Relaxed surfaces of Li3PaS4 (P2/c)

Miller indices refer to the conventional cell with roughly a = 6.5 Å, b = 7.6 Å, c = 6.7 Å, beta = 110.2°. A slab's termination, or an adsorbate's site, needn't be the most stable one. Unless it was free, the lattice is the bulk crystal's, which may come from another functional.

A (100) slab (12 Li, 4 Pa and 16 S atoms), relaxed in r2SCAN+rVV10 with the first 12 atoms held:
32
Lattice="6.6451 0 0 0 7.5717 0 0 0 27.637" pbc="T T F"
S 1.607 0.934 12.326
S 4.996 2.922 12.254
S 1.673 4.65 12.254
S 4.93 6.638 12.326
Li 6.088 0.781 13.818
Li 2.766 2.695 13.818
Li 6.088 4.877 13.818
Li 2.766 6.79 13.818
S 3.924 0.934 15.311
S 0.602 6.638 15.311
S 0.535 2.922 15.383
S 3.858 4.65 15.383
Li 4.874 2.588 8.328
Li 1.551 4.983 8.328
S 2.701 3.022 9.207
S 6.023 4.55 9.207
S 6.097 0.895 9.311
S 2.774 6.677 9.311
Li 3.927 0.845 10.795
Pa 0.542 2.634 10.776
Pa 3.865 4.938 10.776
Li 0.605 6.726 10.795
Li 1.719 0.897 16.792
Li 5.042 6.675 16.792
Pa 4.979 2.688 16.861
Pa 1.656 4.884 16.861
S 2.756 2.881 18.273
S 6.079 4.69 18.273
S 5.854 0.933 18.505
S 2.531 6.639 18.505
Li 3.646 0.926 19.324
Li 0.323 6.646 19.324

A (010) slab (12 Li, 4 Pa and 16 S atoms), relaxed in r2SCAN+rVV10:
32
Lattice="6.4612 0 0 -2.2814 6.2412 0 0 0 29.0809" pbc="T T F"
S 1.552 0.05 7.913
S 3.769 3.071 7.913
Li -0.57 1.56 8.204
Li 1.52 4.681 8.185
Pa 2.66 1.56 9.59
Li -1.711 4.681 9.587
S 0.502 3.141 9.865
S 2.537 6.221 9.865
S 1.685 0.002 11.631
S 3.636 3.119 11.631
Li -0.57 1.56 11.891
Pa 1.52 4.681 11.887
Li 2.66 1.56 13.615
S 0.43 3.157 13.609
S 2.609 6.204 13.609
Li -1.711 4.681 13.73
Li -0.57 1.56 15.351
S 1.571 0.037 15.472
S 3.75 3.084 15.472
Li 1.52 4.681 15.466
Pa 2.66 1.56 17.194
Li -1.711 4.681 17.19
S 0.544 3.122 17.45
S 2.495 6.24 17.45
S 1.643 0.021 19.216
S 3.677 3.1 19.216
Li -0.57 1.56 19.494
Pa 1.52 4.681 19.491
Li 2.66 1.56 20.896
Li -1.711 4.681 20.877
S 0.411 3.17 21.168
S 2.628 6.191 21.168

A (100) slab (12 Li, 4 Pa and 16 S atoms), relaxed in r2SCAN+rVV10:
32
Lattice="6.6451 0 0 0 7.5717 0 0 0 27.637" pbc="T T F"
Li 1.619 4.862 8.335
Li 5.045 6.724 8.32
S 6.14 0.937 9.25
S 2.871 6.626 9.204
S 2.732 2.986 9.303
S 6.081 4.718 9.284
Li 3.909 0.923 10.726
Pa 0.546 2.636 10.748
Pa 3.873 4.877 10.823
Li 0.512 6.72 10.815
S 1.656 4.636 12.25
S 1.619 0.928 12.311
S 5.002 2.907 12.253
S 4.92 6.634 12.34
Li 6.102 0.77 13.816
Li 2.733 2.687 13.815
Li 6.12 4.885 13.821
Li 2.752 6.802 13.821
S 3.934 0.938 15.297
S 0.59 6.644 15.326
S 0.552 2.936 15.387
S 3.851 4.665 15.384
Li 1.696 0.852 16.822
Pa 4.98 2.695 16.814
Pa 1.663 4.936 16.889
Li 4.944 6.649 16.911
S 6.122 4.585 18.334
S 5.982 0.946 18.433
S 2.772 2.854 18.353
S 2.714 6.634 18.387
Li 3.808 0.848 19.317
Li 0.589 2.71 19.302

A (110) slab (18 Li, 6 Pa and 24 S atoms), relaxed in r2SCAN+rVV10:
48
Lattice="6.6451 0 0 2.2183 9.7035 0 0 0 30.9438" pbc="T T F"
S 3.66 7.046 7.928
S 7.132 8.948 9.05
Li 1.621 6.702 9.151
Li 3.775 1.323 9.402
Pa 4.928 7.692 9.891
S 1.61 0.586 10.129
S 6.2 5.445 10.13
Li 7.024 3.182 10.54
S 4.98 2.152 11.295
S 2.797 7.054 11.41
Pa 8.296 9.496 11.404
Li 4.153 4.524 11.487
S 1.825 3.638 12.423
Li 7.237 5.979 12.362
S 6.094 8.396 12.366
Li 2.708 1.141 12.527
S 0.476 0.234 13.71
Li 6.017 2.542 13.738
Li 3.937 7.671 13.736
S 4.992 5.083 13.795
Pa 2.764 3.977 14.767
S 3.814 1.659 14.9
S 1.658 6.445 14.894
Li 7.214 9.095 14.967
Li 1.65 0.609 15.977
S 5.049 8.044 16.044
S 7.206 3.258 16.05
Pa 6.1 5.726 16.177
S 3.872 4.62 17.148
Li 4.927 2.032 17.207
Li 2.847 7.161 17.206
S 8.387 9.47 17.234
Li 6.156 8.562 18.417
S 7.038 6.065 18.52
S 2.77 1.307 18.578
Li 1.626 3.725 18.582
Pa 0.568 0.207 19.54
S 6.066 2.65 19.534
Li 4.711 5.18 19.457
S 3.883 7.551 19.649
Li 1.84 6.522 20.403
S 2.663 4.258 20.814
S 7.253 9.118 20.815
Pa 3.935 2.012 21.053
Li 5.089 8.38 21.542
Li 7.243 3.002 21.793
S 1.732 0.755 21.894
S 5.204 2.658 23.016

A (10-1) slab (12 Li, 4 Pa and 16 S atoms), relaxed in r2SCAN+rVV10:
32
Lattice="7.5115 0 0 0 7.5717 0 0 0 23.6652" pbc="T T F"
S 6.515 2.962 7.646
S 2.908 6.55 7.675
S 2.865 2.888 7.844
Pa 4.775 4.818 7.793
S 6.574 6.63 7.819
Li 0.881 0.797 7.969
Li 4.777 0.89 8.013
Li 0.895 4.824 7.954
Li 6.523 2.712 10.235
S 0.903 0.925 10.448
S 4.63 4.645 10.39
Li 2.802 6.652 10.403
Pa 2.772 2.664 10.48
S 0.923 4.645 10.539
Li 6.516 6.777 10.466
S 4.646 0.932 10.561
S 2.672 2.927 13.127
S 6.46 6.639 13.105
Li 4.591 0.795 13.199
Pa 0.824 4.908 13.185
S 2.692 6.646 13.217
Li 0.793 0.92 13.262
S 6.477 2.927 13.275
Li 4.583 4.86 13.43
Li 2.701 2.748 15.712
Li 6.33 6.681 15.652
Li 2.714 6.775 15.696
S 4.533 0.942 15.846
S 0.73 4.683 15.821
Pa 6.332 2.753 15.872
S 0.687 1.021 15.99
S 4.592 4.61 16.019

A (11-1) slab (18 Li, 6 Pa and 24 S atoms), relaxed in r2SCAN+rVV10:
48
Lattice="7.5115 0 0 -3.5953 9.2818 0 0 0 29.7637" pbc="T T F"
S 4.591 0.283 7.931
S -0.996 6.463 8.99
Li 6.293 1.591 9.183
Li 2.947 1.701 9.2
S 0.847 2.965 9.877
Pa 0.926 8.039 9.862
S 4.639 3.228 10.018
Li -2.491 7.878 10.45
Pa -0.899 4.582 10.84
S 2.98 9.152 10.99
Li 2.708 4.277 11.113
S 2.835 0.121 11.168
S 1.08 6.147 11.804
Li 0.796 1.451 12.019
Li 4.737 1.577 12.164
S 4.836 6.158 12.187
S -0.922 3.234 13.193
Li -0.812 7.771 13.321
Li 2.884 7.838 13.27
S 2.859 3.169 13.355
S 0.859 0.021 14.29
Li 0.989 4.741 14.423
Pa 4.766 4.787 14.437
S 1.043 9.239 14.372
Pa 2.746 1.39 15.326
Li 6.522 1.435 15.34
S 2.874 6.22 15.391
S -0.859 6.155 15.474
S 4.653 3.008 16.408
Li -2.783 7.688 16.443
Li 1.032 7.62 16.494
S 0.922 2.943 16.57
S 2.675 0.019 17.577
Li 2.775 4.6 17.6
Li -0.796 4.726 17.745
S 6.432 0.03 17.959
S 4.676 6.056 18.596
Li 4.803 1.899 18.65
S 0.936 6.307 18.774
Pa 0.899 1.595 18.924
Li -1.104 7.58 19.314
S 2.872 2.949 19.746
S -0.847 3.212 19.886
Pa 2.99 7.42 19.902
Li 4.565 4.476 20.563
Li 1.219 4.586 20.581
S -2.599 8.995 20.774
S 2.921 5.893 21.833

A (010) slab (18 Li, 6 Pa and 24 S atoms), relaxed in r2SCAN+rVV10 with the first 24 atoms held:
48
Lattice="6.4612 0 0 -2.2814 6.2412 0 0 0 36.6527" pbc="T T F"
Li 2.66 1.56 13.644
S 0.434 3.161 13.607
S 2.605 6.201 13.607
Li -1.711 4.681 13.759
Li -0.57 1.56 15.322
Li 1.52 4.681 15.437
S 1.575 0.04 15.474
S 3.746 3.08 15.474
Pa 2.66 1.56 17.208
Li -1.711 4.681 17.235
S 0.524 3.123 17.462
S 2.515 6.238 17.462
S 1.665 0.003 19.19
S 3.655 3.118 19.19
Li -0.57 1.56 19.417
Pa 1.52 4.681 19.445
Li 2.66 1.56 21.215
S 0.434 3.161 21.179
S 2.605 6.201 21.179
Li -1.711 4.681 21.331
Li -0.57 1.56 22.893
S 1.575 0.04 23.046
S 3.746 3.08 23.046
Li 1.52 4.681 23.009
S 1.553 0.05 7.908
S 3.768 3.07 7.908
Li -0.57 1.56 8.192
Li 1.52 4.681 8.183
Pa 2.66 1.56 9.588
Li -1.711 4.681 9.575
S 0.502 3.14 9.861
S 2.537 6.222 9.861
S 1.687 0.003 11.627
S 3.634 3.118 11.627
Li -0.57 1.56 11.886
Pa 1.52 4.681 11.879
Pa 2.66 1.56 24.773
Li -1.711 4.681 24.767
S 0.546 3.123 25.026
S 2.493 6.239 25.026
S 1.642 0.019 26.792
S 3.678 3.101 26.792
Li -0.57 1.56 27.078
Pa 1.52 4.681 27.065
Li 2.66 1.56 28.469
Li -1.711 4.681 28.46
S 0.412 3.171 28.745
S 2.627 6.191 28.745

A (100) slab (18 Li, 6 Pa and 24 S atoms), relaxed in r2SCAN+rVV10 with the first 20 atoms held:
48
Lattice="6.6451 0 0 0 7.5717 0 0 0 33.7054" pbc="T T F"
Li 6.088 0.781 13.818
Li 2.766 2.695 13.818
Li 6.088 4.877 13.818
Li 2.766 6.79 13.818
S 3.924 0.934 15.311
S 0.602 6.638 15.311
S 0.535 2.922 15.383
S 3.858 4.65 15.383
Li 1.656 0.897 16.853
Pa 4.979 2.667 16.853
Pa 1.656 4.905 16.853
Li 4.979 6.675 16.853
S 2.778 2.922 18.322
S 6.1 4.65 18.322
S 6.034 0.934 18.394
S 2.711 6.638 18.394
Li 3.87 0.781 19.887
Li 0.547 2.695 19.887
Li 3.87 4.877 19.887
Li 0.547 6.79 19.887
Li 4.859 2.567 8.331
Li 1.537 5.005 8.331
S 2.69 3.037 9.193
S 6.013 4.534 9.193
S 6.088 0.872 9.318
S 2.765 6.699 9.318
Li 3.928 0.85 10.827
Pa 0.54 2.62 10.764
Pa 3.863 4.952 10.764
Li 0.605 6.722 10.827
S 4.973 2.942 12.217
S 1.65 4.63 12.217
S 1.62 0.939 12.346
S 4.943 6.633 12.346
S 1.712 0.941 21.38
S 5.034 6.631 21.38
S 4.952 2.906 21.452
S 1.629 4.666 21.452
Li 6.141 0.893 22.861
Pa 2.754 2.694 22.933
Pa 6.077 4.878 22.933
Li 2.819 6.679 22.861
S 0.532 2.878 24.346
S 3.854 4.694 24.346
S 3.634 0.937 24.573
S 0.312 6.635 24.573
Li 1.427 0.921 25.392
Li 4.749 6.651 25.392

A (100) slab (18 Li, 6 Pa and 24 S atoms), relaxed in r2SCAN+rVV10 with the first 20 atoms held:
48
Lattice="6.6451 0 0 0 7.5717 0 0 0 33.7054" pbc="T T F"
Li 6.088 0.781 13.818
Li 2.766 2.695 13.818
Li 6.088 4.877 13.818
Li 2.766 6.79 13.818
S 3.924 0.934 15.311
S 0.602 6.638 15.311
S 0.535 2.922 15.383
S 3.858 4.65 15.383
Li 1.656 0.897 16.853
Pa 4.979 2.667 16.853
Pa 1.656 4.905 16.853
Li 4.979 6.675 16.853
S 2.778 2.922 18.322
S 6.1 4.65 18.322
S 6.034 0.934 18.394
S 2.711 6.638 18.394
Li 3.87 0.781 19.887
Li 0.547 2.695 19.887
Li 3.87 4.877 19.887
Li 0.547 6.79 19.887
Li 1.621 4.862 8.336
Li 5.05 6.725 8.323
S 2.873 6.627 9.203
S 6.143 0.938 9.255
S 2.734 2.986 9.304
S 6.083 4.717 9.286
Li 3.909 0.924 10.728
Pa 0.55 2.636 10.753
Pa 3.874 4.878 10.822
Li 0.516 6.722 10.821
S 1.659 4.637 12.25
S 1.623 0.931 12.316
S 5.002 2.907 12.256
S 4.921 6.635 12.34
S 1.715 0.936 21.365
S 1.633 4.664 21.45
S 5.012 6.641 21.389
S 4.976 2.934 21.455
Li 6.12 0.85 22.885
Pa 2.761 2.694 22.884
Pa 6.085 4.936 22.953
Li 2.727 6.648 22.978
S 0.552 2.855 24.419
S 3.901 4.586 24.402
S 3.762 0.945 24.502
S 0.492 6.634 24.451
Li 1.585 0.847 25.383
Li 5.014 2.71 25.37
